Relaxed surfaces of Rb2Mg3Mo6O16 (P63/mmc)

Miller indices refer to the conventional cell with roughly a = 5.8 Å, c = 24.1 Å. A slab's termination, or an adsorbate's site, needn't be the most stable one. Unless it was free, the lattice is the bulk crystal's, which may come from another functional.

A (20-23) slab (30 Mg, 60 Mo, 160 O and 20 Rb atoms), relaxed in r2SCAN with the first 93 atoms held:
270
Lattice="5.8042 0 0 2.9021 50.439 0 0 0 27.9106" pbc="T T F"
O 1.4 18.601 11.706
O 4.405 18.601 11.706
Mo 5.804 0.039 11.789
Rb 5.804 16.222 11.808
Mg 2.902 21.685 11.763
Mo 1.63 25.166 12.084
Mo 4.174 25.166 12.084
Mg 2.902 34.169 12.163
O 2.902 23.547 12.347
O 5.804 23.864 12.295
O 4.228 49.019 12.502
O 7.38 49.019 12.502
O 2.902 8.166 12.644
Rb 5.804 41.191 12.607
O 2.902 13.397 12.678
O 5.804 13.602 12.681
O 2.902 36.032 12.747
O 1.4 5.633 12.849
O 4.405 5.633 12.849
O 1.576 11.107 12.764
O 4.228 11.107 12.764
O 4.302 38.795 12.766
O 7.307 38.795 12.766
Mg 2.902 47.433 12.807
O 5.804 8.396 12.868
O 2.902 30.826 12.934
O 5.804 31.031 12.936
O 4.478 33.32 12.851
O 7.13 33.32 12.851
Rb 2.902 3.237 13.007
O 5.804 36.262 12.97
O 4.228 45.848 13.113
O 7.38 45.848 13.113
O 2.902 20.564 13.319
O 5.804 20.881 13.267
Mg 5.804 10.259 13.451
Mo 1.272 19.262 13.53
Mo 4.532 19.262 13.53
Mo 5.804 6.558 13.831
Rb 2.902 28.206 13.806
Mo 2.902 44.389 13.825
O 5.804 0.411 13.878
Mg 5.804 22.743 13.851
O 1.503 25.827 13.908
O 4.302 25.827 13.908
Mo 4.174 37.211 13.886
Mo 7.434 37.211 13.886
O 2.902 0.581 13.993
O 5.804 17.876 14.02
Mg 5.804 34.448 14.006
O 2.902 18.046 14.135
Mo 4.174 31.684 14.127
Mo 7.434 31.684 14.127
O 4.302 43.069 14.105
O 7.307 43.069 14.105
Mo 2.902 11.899 14.182
Mo 2.902 24.507 14.187
Rb 2.902 40.69 14.206
Mg 5.804 46.153 14.162
Mo 4.532 49.634 14.483
Mo 7.076 49.634 14.483
Mg 2.902 8.198 14.562
O 5.804 48.015 14.745
O 2.902 48.332 14.693
O 1.576 23.048 14.9
O 4.228 23.048 14.9
Rb 5.804 15.22 15.006
O 5.804 32.634 15.043
O 2.902 10.061 15.145
O 5.804 37.865 15.077
O 2.902 38.07 15.079
O 1.326 7.35 15.249
O 4.478 7.35 15.249
O 1.503 12.824 15.164
O 4.302 12.824 15.164
Mg 2.902 21.463 15.206
O 4.302 30.101 15.247
O 7.307 30.101 15.247
O 4.478 35.576 15.162
O 7.13 35.576 15.162
O 2.902 4.855 15.332
O 5.804 5.06 15.334
O 2.902 32.864 15.266
O 5.804 10.291 15.368
Rb 5.804 27.705 15.405
O 1.576 19.877 15.511
O 4.228 19.877 15.511
O 5.804 45.032 15.718
O 2.902 45.349 15.666
Mg 2.902 34.727 15.85
Mo 4.174 43.73 15.928
Mo 7.434 43.73 15.928
Mo 2.902 18.418 16.224
Rb 3.931 33.645 6.039
Rb 5.698 6.784 7.561
O 2.75 7.195 7.925
O 5.863 32.426 7.939
O 7.379 40.222 7.871
O 4.664 12.638 7.993
O 5.891 37.911 7.952
O 7.313 34.879 8.074
O 4.356 9.516 8.247
O 3.193 37.895 8.234
Mg 5.808 48.588 8.174
O 2.886 22.556 8.338
O 2.922 32.421 8.262
O 4.423 34.834 8.322
O 4.501 47.289 8.321
O 7.111 47.286 8.321
O 1.846 9.911 8.368
O 7.253 26.021 8.367
Mg 3.341 11.255 8.517
O 5.799 22.191 8.518
O 2.893 19.514 8.813
O 5.804 1.743 8.9
Mo 1.663 21.031 8.894
Mo 4.122 21.032 8.885
Mg 2.738 24.472 8.907
O 4.82 27.343 8.911
Rb 5.758 42.283 8.879
Mo 7.236 33.39 8.988
Mo 7.336 38.914 8.959
Mo 2.937 8.486 9.065
Mg 2.971 35.919 9.059
Mo 5.806 45.943 9.124
Mo 4.642 33.236 9.25
O 2.902 1.858 9.264
O 5.793 19.72 9.308
Mo 4.722 38.408 9.319
O 4.41 44.621 9.293
O 7.186 44.606 9.292
Mg 2.904 47.605 9.285
Mo 5.535 13.337 9.442
Mg 5.909 9.746 9.501
Mo 5.85 26.099 9.479
Rb 2.955 29.626 9.533
O 5.805 49.8 9.69
Rb 2.868 17.058 9.806
O 2.902 49.584 9.837
Mo 1.368 0.754 9.85
Mo 4.437 0.754 9.85
O 4.47 24.678 9.955
O 1.328 14.221 10.133
O 5.833 39.752 10.065
O 2.944 34.149 10.238
O 5.738 11.552 10.313
O 7.172 24.432 10.255
O 7.536 37.08 10.341
O 3.064 39.336 10.259
O 5.805 6.52 10.429
O 4.317 14.376 10.363
Mg 5.771 23.069 10.359
O 2.926 6.723 10.522
O 1.554 8.877 10.543
O 2.886 11.785 10.49
O 4.334 31.712 10.53
O 6.049 34.227 10.501
O 4.441 37.004 10.48
O 4.281 8.926 10.583
O 7.219 31.768 10.562
Rb 5.802 3.93 10.85
O 1.297 21.409 10.777
O 4.502 21.442 10.771
O 2.902 46.539 10.917
O 5.806 46.857 10.91
Mg 6.054 36.062 11.052
Mo 4.52 45.211 11.142
Mo 7.089 45.21 11.14
Mo 5.802 19.925 11.431
O 5.852 26.4 11.428
Mo 5.845 32.421 11.428
Mg 5.804 48.72 11.44
O 1.339 1.541 11.525
O 4.465 1.541 11.526
Mo 1.238 12.727 11.466
Mo 4.473 12.703 11.53
O 2.904 26.541 11.548
O 5.803 43.82 11.59
Mo 1.287 7.237 11.738
Mo 4.532 7.249 11.731
Mg 2.89 9.992 11.667
O 2.906 44.012 11.733
Mo 2.885 37.862 11.805
Mo 2.905 31.049 16.192
Mg 2.924 47.173 16.209
Rb 2.904 2.272 16.307
Mo 1.646 11.234 16.277
Mo 4.162 11.234 16.274
O 2.897 24.899 16.259
O 4.403 50.273 16.336
O 7.221 50.275 16.331
O 5.799 25.09 16.446
O 2.907 42.33 16.427
Mo 1.65 5.8 16.473
Mo 4.155 5.8 16.473
Mg 5.805 8.44 16.461
O 1.542 16.947 16.482
O 4.251 16.93 16.479
Mo 5.796 36.45 16.548
O 5.777 42.519 16.534
Mg 5.805 20.181 16.6
Mo 5.813 48.958 16.583
Rb 2.833 14.587 16.907
Mo 4.527 23.688 16.917
Mo 7.074 23.689 16.916
Mg 5.855 32.73 17.014
O 5.8 22.017 17.139
O 2.899 22.324 17.093
O 7.127 47.429 17.223
O 4.52 47.453 17.223
O 4.17 36.885 17.371
O 5.804 6.647 17.489
O 2.902 7.131 17.48
O 5.803 11.915 17.456
O 2.912 12.044 17.544
Rb 3.295 39.504 17.536
O 1.375 9.609 17.609
O 4.439 9.608 17.614
O 4.254 31.801 17.6
O 5.715 34.635 17.566
O 7.005 37.552 17.604
O 2.931 29.495 17.721
O 7.462 31.855 17.673
Mg 5.852 45.77 17.662
O 4.434 44.409 17.763
O 1.497 4.219 17.909
O 4.308 4.22 17.91
O 2.654 34.671 17.874
O 7.148 44.163 18.001
O 2.912 19.31 18.121
Rb 5.803 1.357 18.227
Mo 1.543 17.712 18.166
Mo 4.276 17.709 18.155
O 5.811 18.981 18.171
Mg 2.905 8.759 18.511
Mo 2.902 5.494 18.586
Mo 7.03 35.911 18.582
Mo 5.729 42.707 18.564
O 5.812 16.505 18.67
O 4.41 24.208 18.71
O 7.191 24.208 18.712
O 5.829 49.137 18.699
Mg 5.805 5.167 18.838
Mo 5.809 10.447 18.847
Mg 2.904 21.265 18.754
Mg 3.067 32.932 18.794
Mo 5.805 22.664 19.017
Mo 4.332 30.243 18.953
Mo 7.359 30.252 18.962
Mo 4.451 35.655 18.955
O 6.598 41.255 18.961
O 2.919 16.667 19.102
Rb 5.799 26.418 19.097
Mg 3.041 44.376 19.099
Mo 4.152 47.824 19.102
Mo 7.501 47.825 19.103
O 2.926 49.339 19.201
O 5.827 46.669 19.483
O 5.847 29.339 19.648
O 2.894 36.599 19.648
Rb 5.232 14.046 19.741
O 1.335 21.677 19.718
O 4.467 21.685 19.725
O 4.334 42.863 19.691
O 2.926 46.302 19.657
O 4.293 34.09 19.804
O 2.953 31.209 19.965
O 5.779 36.613 19.994
O 5.78 11.38 20.274
Rb 7.137 38.824 20.55

A (20-23) slab (30 Mg, 60 Mo, 160 O and 20 Rb atoms), relaxed in r2SCAN with the first 93 atoms held:
270
Lattice="5.8042 0 0 2.9021 50.439 0 0 0 27.9106" pbc="T T F"
O 1.4 18.601 11.706
O 4.405 18.601 11.706
Mo 5.804 0.039 11.789
Rb 5.804 16.222 11.808
Mg 2.902 21.685 11.763
Mo 1.63 25.166 12.084
Mo 4.174 25.166 12.084
Mg 2.902 34.169 12.163
O 2.902 23.547 12.347
O 5.804 23.864 12.295
O 4.228 49.019 12.502
O 7.38 49.019 12.502
O 2.902 8.166 12.644
Rb 5.804 41.191 12.607
O 2.902 13.397 12.678
O 5.804 13.602 12.681
O 2.902 36.032 12.747
O 1.4 5.633 12.849
O 4.405 5.633 12.849
O 1.576 11.107 12.764
O 4.228 11.107 12.764
O 4.302 38.795 12.766
O 7.307 38.795 12.766
Mg 2.902 47.433 12.807
O 5.804 8.396 12.868
O 2.902 30.826 12.934
O 5.804 31.031 12.936
O 4.478 33.32 12.851
O 7.13 33.32 12.851
Rb 2.902 3.237 13.007
O 5.804 36.262 12.97
O 4.228 45.848 13.113
O 7.38 45.848 13.113
O 2.902 20.564 13.319
O 5.804 20.881 13.267
Mg 5.804 10.259 13.451
Mo 1.272 19.262 13.53
Mo 4.532 19.262 13.53
Mo 5.804 6.558 13.831
Rb 2.902 28.206 13.806
Mo 2.902 44.389 13.825
O 5.804 0.411 13.878
Mg 5.804 22.743 13.851
O 1.503 25.827 13.908
O 4.302 25.827 13.908
Mo 4.174 37.211 13.886
Mo 7.434 37.211 13.886
O 2.902 0.581 13.993
O 5.804 17.876 14.02
Mg 5.804 34.448 14.006
O 2.902 18.046 14.135
Mo 4.174 31.684 14.127
Mo 7.434 31.684 14.127
O 4.302 43.069 14.105
O 7.307 43.069 14.105
Mo 2.902 11.899 14.182
Mo 2.902 24.507 14.187
Rb 2.902 40.69 14.206
Mg 5.804 46.153 14.162
Mo 4.532 49.634 14.483
Mo 7.076 49.634 14.483
Mg 2.902 8.198 14.562
O 5.804 48.015 14.745
O 2.902 48.332 14.693
O 1.576 23.048 14.9
O 4.228 23.048 14.9
Rb 5.804 15.22 15.006
O 5.804 32.634 15.043
O 2.902 10.061 15.145
O 5.804 37.865 15.077
O 2.902 38.07 15.079
O 1.326 7.35 15.249
O 4.478 7.35 15.249
O 1.503 12.824 15.164
O 4.302 12.824 15.164
Mg 2.902 21.463 15.206
O 4.302 30.101 15.247
O 7.307 30.101 15.247
O 4.478 35.576 15.162
O 7.13 35.576 15.162
O 2.902 4.855 15.332
O 5.804 5.06 15.334
O 2.902 32.864 15.266
O 5.804 10.291 15.368
Rb 5.804 27.705 15.405
O 1.576 19.877 15.511
O 4.228 19.877 15.511
O 5.804 45.032 15.718
O 2.902 45.349 15.666
Mg 2.902 34.727 15.85
Mo 4.174 43.73 15.928
Mo 7.434 43.73 15.928
Mo 2.902 18.418 16.224
Rb 3.886 33.68 6.045
Rb 5.7 6.805 7.552
O 2.752 7.195 7.929
O 5.866 32.429 7.939
O 7.377 40.222 7.867
O 4.663 12.644 7.991
O 5.898 37.897 7.955
O 7.321 34.881 8.072
O 4.357 9.524 8.246
O 3.193 37.9 8.236
Mg 5.808 48.588 8.172
O 2.925 32.425 8.26
O 4.428 34.842 8.329
O 4.501 47.289 8.321
O 7.111 47.285 8.321
O 1.845 9.915 8.365
O 2.886 22.56 8.351
O 7.25 26.019 8.366
Mg 3.341 11.261 8.515
O 5.8 22.183 8.509
O 2.892 19.512 8.778
O 5.804 1.745 8.906
Mo 1.665 21.028 8.893
Mo 4.121 21.029 8.883
Mg 2.737 24.475 8.908
O 4.824 27.35 8.916
Rb 5.757 42.28 8.865
Mo 7.241 33.396 8.989
Mo 7.336 38.917 8.958
Mo 2.937 8.492 9.061
Mg 2.975 35.928 9.065
Mo 5.806 45.942 9.124
Mo 4.649 33.24 9.247
O 2.902 1.857 9.256
O 5.793 19.713 9.322
Mo 4.729 38.417 9.315
O 4.41 44.62 9.294
O 7.186 44.606 9.292
Mg 2.904 47.603 9.285
Mo 5.536 13.34 9.441
Mg 5.91 9.75 9.5
Mo 5.849 26.101 9.481
Rb 2.958 29.639 9.516
O 5.805 49.798 9.69
Rb 2.868 17.061 9.801
O 2.902 49.582 9.839
Mo 1.369 0.753 9.85
Mo 4.435 0.753 9.851
O 4.472 24.679 9.951
O 1.327 14.225 10.132
O 5.833 39.761 10.066
O 2.946 34.15 10.239
O 5.737 11.553 10.311
O 7.172 24.433 10.256
O 7.534 37.078 10.347
O 3.054 39.333 10.27
O 5.805 6.521 10.429
O 4.318 14.378 10.363
Mg 5.772 23.067 10.356
O 2.926 6.713 10.534
O 1.554 8.876 10.542
O 2.886 11.783 10.488
O 4.337 31.716 10.529
O 6.051 34.229 10.502
O 4.435 37.012 10.485
O 4.28 8.922 10.582
O 7.221 31.767 10.563
Rb 5.803 3.93 10.831
O 1.298 21.411 10.774
O 4.502 21.444 10.767
O 2.902 46.538 10.918
O 5.806 46.856 10.91
Mg 6.046 36.067 11.048
Mo 4.521 45.21 11.141
Mo 7.089 45.209 11.14
Mo 5.802 19.923 11.43
O 5.852 26.402 11.429
Mo 5.847 32.422 11.427
Mg 5.804 48.719 11.439
O 1.339 1.542 11.525
O 4.465 1.542 11.525
Mo 1.238 12.728 11.464
Mo 4.474 12.705 11.529
O 2.904 26.54 11.548
O 5.803 43.821 11.592
Mo 1.289 7.237 11.738
Mo 4.531 7.248 11.731
Mg 2.89 9.995 11.665
O 2.906 44.012 11.734
Mo 2.884 37.862 11.803
Mo 2.904 31.048 16.192
Mg 2.924 47.173 16.212
Rb 2.906 2.27 16.315
Mo 1.649 11.236 16.279
Mo 4.16 11.236 16.276
O 2.898 24.898 16.259
O 4.405 50.285 16.336
O 7.219 50.286 16.331
O 5.799 25.089 16.444
O 2.906 42.329 16.428
Mo 1.634 5.802 16.466
Mo 4.171 5.802 16.467
Mg 5.805 8.468 16.454
O 1.542 16.947 16.478
O 4.251 16.928 16.475
Mo 5.796 36.451 16.541
O 5.779 42.519 16.535
Mg 5.804 20.175 16.599
Mo 5.812 48.965 16.587
Rb 2.83 14.592 16.898
Mo 4.527 23.688 16.916
Mo 7.075 23.689 16.915
Mg 5.854 32.725 17.013
O 5.801 22.015 17.142
O 2.899 22.325 17.094
O 7.126 47.435 17.228
O 4.519 47.46 17.227
O 4.172 36.874 17.369
O 5.805 6.7 17.466
O 2.903 7.102 17.464
O 5.804 11.914 17.458
O 2.913 12.051 17.547
Rb 3.304 39.506 17.525
O 1.382 9.605 17.629
O 4.432 9.603 17.637
O 4.254 31.801 17.6
O 5.712 34.636 17.566
O 7.007 37.551 17.605
O 2.929 29.499 17.718
O 7.461 31.855 17.674
Mg 5.851 45.777 17.664
O 4.435 44.41 17.761
O 2.649 34.668 17.881
O 7.145 44.162 18.011
O 1.379 4.354 18.057
O 4.426 4.354 18.058
O 2.912 19.309 18.123
Mo 1.539 17.711 18.164
Mo 4.28 17.709 18.153
O 5.811 18.985 18.177
Rb 5.804 1.345 18.276
Mg 2.903 8.709 18.497
Mo 2.903 5.411 18.556
Mo 7.028 35.91 18.577
Mo 5.73 42.713 18.565
O 5.813 16.5 18.673
O 4.409 24.203 18.707
O 7.193 24.208 18.708
O 5.827 49.155 18.683
Mo 5.809 10.454 18.85
Mg 2.907 21.255 18.752
Mg 3.064 32.92 18.793
O 6.562 41.232 18.943
Mo 5.809 22.66 19.021
Mo 4.336 30.237 18.953
Mo 7.355 30.247 18.964
Mo 4.441 35.65 18.961
Mg 5.805 5.535 19.061
O 2.92 16.671 19.1
Rb 5.795 26.421 19.101
Mg 3.046 44.382 19.099
Mo 4.15 47.832 19.108
Mo 7.5 47.833 19.11
O 2.925 49.345 19.241
O 5.825 46.681 19.49
O 2.902 36.605 19.649
O 2.924 46.302 19.642
Rb 5.207 14.049 19.727
O 1.343 21.684 19.723
O 4.468 21.688 19.726
O 5.847 29.33 19.655
O 4.356 42.896 19.714
O 4.291 34.085 19.804
O 2.954 31.201 19.964
O 5.787 36.588 20.002
O 5.774 11.378 20.282
Rb 7.117 38.829 20.534

A (10-13) slab (18 Mg, 36 Mo, 96 O and 12 Rb atoms), relaxed in r2SCAN with the first 77 atoms held:
162
Lattice="5.8042 0 0 2.9021 28.4002 0 0 0 30.8622" pbc="T T F"
O 5.804 4.295 12.209
Rb 5.804 1.54 12.39
O 1.576 6.73 12.761
O 4.228 6.73 12.761
Mo 5.804 11.402 12.881
Mg 5.804 21.48 13.021
O 5.804 9.379 13.347
Mo 1.272 4.824 13.581
Mo 4.532 4.824 13.581
O 2.902 9.545 13.622
Rb 2.902 0.65 13.81
O 2.902 26.096 13.936
O 1.4 12.047 14.066
O 4.405 12.047 14.066
Mo 4.174 18.689 14.116
Mo 7.434 18.689 14.116
O 5.804 23.134 14.057
O 2.902 23.454 14.087
O 5.804 26.231 14.091
Mg 2.902 7.528 14.165
O 2.902 17.224 14.238
O 5.804 20.002 14.242
Mo 4.532 24.767 14.213
Mo 7.076 24.767 14.213
O 1.4 3.008 14.264
O 4.405 3.008 14.264
O 2.902 20.321 14.272
O 5.804 17.359 14.393
Rb 2.902 14.405 14.52
O 2.902 5.51 14.707
Mo 1.272 10.232 14.748
Mo 4.532 10.232 14.748
O 5.804 5.677 14.982
Mg 2.902 21.975 15.308
Mo 5.804 3.654 15.448
O 1.576 8.326 15.568
O 4.228 8.326 15.568
Rb 5.804 13.516 15.939
Mg 5.804 7.33 16.018
O 2.902 10.562 16.066
O 5.804 10.76 16.12
Mo 5.804 23.597 16.081
O 4.405 24.944 16.145
O 7.204 24.944 16.145
O 4.478 18.782 16.188
O 7.13 18.782 16.188
Mg 5.804 20.393 16.294
O 4.405 15.842 16.444
O 7.204 15.842 16.444
O 4.478 22.004 16.4
O 7.13 22.004 16.4
O 2.902 1.626 16.469
O 5.804 1.825 16.523
Mo 5.804 17.19 16.508
Mg 2.902 5.056 16.57
Rb 5.804 27.271 16.649
O 1.326 4.061 17.021
O 4.478 4.061 17.021
Mo 2.902 8.733 17.141
Mg 2.902 18.811 17.28
O 2.902 6.71 17.607
Mo 1.63 2.155 17.84
Mo 4.174 2.155 17.84
O 5.804 6.876 17.881
Rb 2.902 26.381 18.069
O 5.804 23.427 18.195
O 1.503 9.378 18.325
O 4.302 9.378 18.325
O 2.902 20.465 18.317
O 5.804 20.785 18.347
Mg 5.804 4.859 18.424
Mo 4.532 16.02 18.375
Mo 7.076 16.02 18.375
O 2.902 23.562 18.35
O 5.804 17.652 18.532
Mo 4.174 22.098 18.473
Mo 7.434 22.098 18.473
Rb 2.902 4.702 7.654
O 2.902 7.183 7.901
Mg 2.902 10.371 8.22
O 5.804 6.973 8.255
O 1.399 9.418 8.657
O 4.405 9.418 8.657
Mo 2.902 14.108 8.791
O 2.902 12.142 8.986
Mo 1.58 7.564 9.302
Mo 4.224 7.564 9.302
O 5.804 12.361 9.406
O 5.804 0.382 9.478
Rb 5.804 3.55 9.662
O 4.328 14.857 9.709
O 7.281 14.857 9.709
O 2.902 25.928 9.715
O 2.902 0.286 9.758
Mg 5.804 10.211 9.772
O 5.804 26.218 9.817
O 1.56 5.645 9.927
O 4.244 5.645 9.927
Mo 4.241 27.454 10.027
Mo 7.368 27.454 10.027
Rb 5.804 17.379 10.202
O 5.804 8.182 10.491
Mo 1.581 12.911 10.512
Mo 4.224 12.911 10.512
O 2.902 8.336 10.75
Mo 2.902 6.307 11.132
O 1.347 11.06 11.286
O 4.457 11.06 11.286
Mg 2.902 9.983 11.739
O 5.804 13.281 11.824
O 2.902 13.498 11.848
Rb 2.902 16.21 11.767
Mg 5.804 25.848 11.805
Mo 2.902 26.204 11.77
O 4.39 27.609 11.904
O 7.218 27.609 11.904
O 4.169 21.457 12.007
O 7.439 21.457 12.007
Mg 2.902 23.009 12.096
O 4.252 24.717 12.114
O 7.357 24.717 12.114
O 4.285 18.585 12.15
O 7.324 18.585 12.15
O 2.902 4.466 12.278
Mg 5.804 7.715 12.328
Mo 2.902 20.006 12.347
O 2.902 17.311 18.486
O 1.474 0.261 18.627
O 4.33 0.261 18.627
O 5.804 14.531 18.629
O 2.902 14.707 18.672
O 5.804 2.728 18.902
Rb 5.804 11.533 18.928
Mo 1.576 7.506 19.059
Mo 4.228 7.506 19.059
O 2.902 2.954 19.35
Mo 2.902 0.983 19.583
O 1.388 5.65 19.651
O 4.416 5.65 19.651
Mg 5.804 19.333 19.716
Mg 2.902 4.727 20.128
O 5.804 8.092 20.073
Mo 2.902 20.758 20.25
O 2.902 7.888 20.441
O 4.269 16.084 20.436
O 7.34 16.084 20.436
O 4.315 22.107 20.374
O 7.293 22.107 20.374
Mg 2.902 17.741 20.536
O 4.145 19.299 20.617
O 7.463 19.299 20.617
Mg 5.804 14.87 20.716
O 1.438 13.165 20.833
O 4.366 13.165 20.833
Mo 2.902 14.611 20.859
Rb 2.902 10.305 21.499
Mo 1.547 13.554 22.68
Mo 4.257 13.554 22.68
O 5.804 14.802 22.769
O 2.902 15.093 22.855
O 5.804 12.35 23.004
O 2.902 12.415 23.475

A (10-13) slab (18 Mg, 36 Mo, 96 O and 12 Rb atoms), relaxed in r2SCAN with the first 68 atoms held:
162
Lattice="5.8042 0 0 2.9021 28.4002 0 0 0 30.6824" pbc="T T F"
O 5.804 4.295 12.209
Rb 5.804 1.54 12.39
O 1.576 6.73 12.761
O 4.228 6.73 12.761
Mo 5.804 11.402 12.881
Mg 5.804 21.48 13.021
O 5.804 9.379 13.347
Mo 1.272 4.824 13.581
Mo 4.532 4.824 13.581
O 2.902 9.545 13.622
Rb 2.902 0.65 13.81
O 2.902 26.096 13.936
O 1.4 12.047 14.066
O 4.405 12.047 14.066
Mo 4.174 18.689 14.116
Mo 7.434 18.689 14.116
O 5.804 23.134 14.057
O 2.902 23.454 14.087
O 5.804 26.231 14.091
Mg 2.902 7.528 14.165
O 2.902 17.224 14.238
O 5.804 20.002 14.242
Mo 4.532 24.767 14.213
Mo 7.076 24.767 14.213
O 1.4 3.008 14.264
O 4.405 3.008 14.264
O 2.902 20.321 14.272
O 5.804 17.359 14.393
Rb 2.902 14.405 14.52
O 2.902 5.51 14.707
Mo 1.272 10.232 14.748
Mo 4.532 10.232 14.748
O 5.804 5.677 14.982
Mg 2.902 21.975 15.308
Mo 5.804 3.654 15.448
O 1.576 8.326 15.568
O 4.228 8.326 15.568
Rb 5.804 13.516 15.939
Mg 5.804 7.33 16.018
O 2.902 10.562 16.066
O 5.804 10.76 16.12
Mo 5.804 23.597 16.081
O 4.405 24.944 16.145
O 7.204 24.944 16.145
O 4.478 18.782 16.188
O 7.13 18.782 16.188
Mg 5.804 20.393 16.294
O 4.405 15.842 16.444
O 7.204 15.842 16.444
O 4.478 22.004 16.4
O 7.13 22.004 16.4
O 2.902 1.626 16.469
O 5.804 1.825 16.523
Mo 5.804 17.19 16.508
Mg 2.902 5.056 16.57
Rb 5.804 27.271 16.649
O 1.326 4.061 17.021
O 4.478 4.061 17.021
Mo 2.902 8.733 17.141
Mg 2.902 18.811 17.28
O 2.902 6.71 17.607
Mo 1.63 2.155 17.84
Mo 4.174 2.155 17.84
O 5.804 6.876 17.881
Rb 2.902 26.381 18.069
O 5.804 23.427 18.195
O 1.503 9.378 18.325
O 4.302 9.378 18.325
Rb 2.902 4.832 7.53
O 2.902 7.241 7.89
O 5.804 6.993 8.23
Mg 2.902 10.371 8.209
O 1.396 9.438 8.665
O 4.409 9.438 8.665
Mo 2.902 14.092 8.775
O 2.902 12.129 8.997
Mo 1.581 7.585 9.303
Mo 4.224 7.585 9.303
O 5.804 12.355 9.408
O 5.804 20.126 9.613
Rb 5.804 3.711 9.669
O 4.33 14.841 9.686
O 7.278 14.841 9.686
Mg 5.804 10.226 9.777
O 1.576 5.662 9.893
O 4.228 5.662 9.893
Rb 5.804 17.471 9.947
O 5.804 23.19 9.903
O 2.902 22.786 9.979
Mo 4.572 21.568 10.075
Mo 7.036 21.568 10.075
O 2.902 20.193 10.167
O 5.804 8.188 10.493
Mo 1.582 12.913 10.51
Mo 4.223 12.913 10.51
O 2.902 8.351 10.756
Mg 5.804 24.763 11.048
Mo 2.902 6.327 11.127
O 1.345 11.065 11.296
O 4.459 11.065 11.296
O 4.29 27.503 11.591
O 7.318 27.503 11.591
Mg 2.902 9.993 11.741
Rb 2.902 16.22 11.681
O 5.804 13.283 11.824
O 2.902 13.515 11.843
O 4.197 21.513 11.998
O 7.412 21.513 11.998
Mg 2.902 23.254 11.979
Mo 2.902 26.528 12.016
O 4.317 18.547 12.163
O 7.291 18.547 12.163
O 4.256 24.742 12.168
O 7.352 24.742 12.168
O 2.902 4.459 12.271
Mg 5.804 7.718 12.328
Mo 2.902 19.873 12.251
O 2.902 20.478 18.282
O 5.804 20.771 18.324
Mo 4.546 16.011 18.369
Mo 7.063 16.011 18.369
O 2.902 23.567 18.372
O 5.804 14.537 18.471
O 2.902 14.628 18.537
O 2.902 17.302 18.485
O 5.804 17.636 18.541
Mo 4.175 22.112 18.486
Mo 7.433 22.112 18.486
O 1.472 0.254 18.63
O 4.332 0.254 18.63
Mg 5.804 4.859 18.565
O 5.804 2.73 18.912
Rb 5.804 11.569 18.874
Mo 1.579 7.515 19.049
Mo 4.225 7.515 19.049
O 2.902 2.957 19.347
Mo 2.902 0.981 19.581
Mg 5.804 19.311 19.551
O 1.395 5.668 19.705
O 4.409 5.668 19.705
Mg 2.902 4.722 20.143
O 5.804 8.11 20.072
Mo 2.902 20.903 20.269
O 2.902 7.941 20.427
Mo 2.902 14.209 20.439
O 4.234 16.004 20.413
O 7.374 16.004 20.413
O 4.33 22.162 20.412
O 7.279 22.162 20.412
Mg 2.902 17.554 20.557
O 4.206 19.238 20.598
O 7.403 19.238 20.598
Rb 2.902 10.507 20.924
O 1.535 13.244 20.889
O 4.27 13.244 20.889
Mg 5.804 16.152 21.498
O 5.804 17.724 22.591
O 2.902 17.965 22.582
Mo 4.441 19.273 22.599
Mo 7.167 19.273 22.599
O 2.902 20.481 22.608
O 5.804 19.96 23.704
